Relaxed point defects in VCuIn2Se4 (C2)

Each is one defect in a periodic cell, named by the atoms that it adds and removes. Nearby atoms may have rearranged, and its site needn't be the most stable one. Unless it was free, the lattice is the bulk crystal's, which may come from another functional.

One Cu vacancy (Cu7In16Se32V8), relaxed in r2SCAN+rVV10:
63
Lattice="-11.8492 0 0.3334 3.6213 -10.9424 -6.3013 11.8492 -21.8848 -0.3334" pbc="T T T"
Se 11.404 -27.473 -6.038
Se 5.503 -30.182 -5.936
Se 5.511 -24.754 -5.918
Se 5.485 -19.292 -5.893
Se -0.41 -21.997 -5.83
Se -0.405 -16.552 -5.798
Se -0.446 -11.091 -5.707
Se -6.347 -13.791 -5.647
Se 9.356 -24.533 -4.564
Se 3.32 -27.291 -4.444
Se 3.298 -21.853 -4.418
Se 3.362 -16.344 -4.408
Se 3.411 -10.835 -4.411
In 6.257 -27.592 -4.28
Se -2.661 -8.14 -4.258
Se -2.524 -19.092 -4.246
Se -2.607 -13.658 -4.243
In 6.26 -21.938 -4.06
In 6.315 -16.12 -4.068
In 0.453 -24.263 -3.992
In 0.471 -18.929 -3.978
In 0.309 -8.209 -4
In 0.351 -14.02 -3.876
In -5.483 -10.544 -3.936
In 3.27 -24.962 -2.425
In 9.104 -21.487 -2.365
In 3.313 -19.151 -2.302
In 3.168 -13.32 -2.309
In 3.15 -7.987 -2.323
In -2.639 -10.996 -2.242
In -2.694 -5.178 -2.234
Se 6.229 -24.6 -2.058
Se 6.114 -13.59 -2.071
Se 6.282 -19.082 -2.044
In -2.635 -16.65 -2.021
Se 0.21 -21.778 -1.89
Se 0.302 -16.349 -1.858
Se 0.324 -10.911 -1.883
Se 0.259 -5.402 -1.893
Se -5.704 -8.149 -1.722
Se 9.968 -19.239 -0.698
Se 4.067 -22.033 -0.595
Se 4.066 -16.531 -0.596
Se 4.031 -11.055 -0.471
Se -1.89 -13.811 -0.383
Se -1.863 -8.349 -0.408
Se -1.881 -2.848 -0.321
Cu 5.925 -20.566 -0.167
V 5.925 -17.798 -0.167
Cu 5.925 -15.063 -0.167
V 5.925 -12.32 -0.167
Se -7.823 -5.61 -0.17
V 0 -20.476 0
V 0 -15.071 0
Cu 0 -12.369 0
V 0 -9.617 0
Cu 0 -6.879 0
V 0 -4.116 0
Cu 0 -1.376 0
Cu -5.925 -9.612 0.167
V -5.925 -6.865 0.167
Cu -5.925 -4.158 0.167
V -5.925 -1.418 0.167
